Relaxed crystal structures

ThRu (Cmcm), relaxed in r2SCAN:
{"group": "Cmcm", "cell": {"a": 3.852, "b": 11.773, "c": 3.936}, "sites": [["Th", "4c", 0, 0.136, 0.25], ["Ru", "4c", 0, 0.4073, 0.25]]}

YAl (Cmcm), relaxed in r2SCAN:
{"group": "Cmcm", "cell": {"a": 3.928, "b": 11.573, "c": 4.369}, "sites": [["Y", "4c", 0, 0.1508, 0.25], ["Al", "4c", 0, 0.4323, 0.25]]}

SrSi (Cmcm), relaxed in r2SCAN:
{"group": "Cmcm", "cell": {"a": 4.825, "b": 11.32, "c": 4.054}, "sites": [["Sr", "4c", 0, 0.1385, 0.25], ["Si", "4c", 0, 0.4363, 0.25]]}

SrSn (Cmcm), relaxed in r2SCAN:
{"group": "Cmcm", "cell": {"a": 5.095, "b": 12.083, "c": 4.533}, "sites": [["Sr", "4c", 0, 0.135, 0.25], ["Sn", "4c", 0, 0.4212, 0.25]]}

YSi (Cmcm), relaxed in r2SCAN:
{"group": "Cmcm", "cell": {"a": 4.287, "b": 10.561, "c": 3.84}, "sites": [["Y", "4c", 0, 0.1404, 0.25], ["Si", "4c", 0, 0.4244, 0.25]]}

LaSi (Cmcm), relaxed in r2SCAN:
{"group": "Cmcm", "cell": {"a": 4.559, "b": 11.373, "c": 4}, "sites": [["La", "4c", 0, 0.1426, 0.25], ["Si", "4c", 0, 0.4342, 0.25]]}

YGe (Cmcm), relaxed in r2SCAN:
{"group": "Cmcm", "cell": {"a": 4.286, "b": 10.729, "c": 3.955}, "sites": [["Y", "4c", 0, 0.1384, 0.25], ["Ge", "4c", 0, 0.4152, 0.25]]}

LuGe (Cmcm), relaxed in r2SCAN:
{"group": "Cmcm", "cell": {"a": 4.148, "b": 10.445, "c": 3.869}, "sites": [["Lu", "4c", 0, 0.1378, 0.25], ["Ge", "4c", 0, 0.4117, 0.25]]}
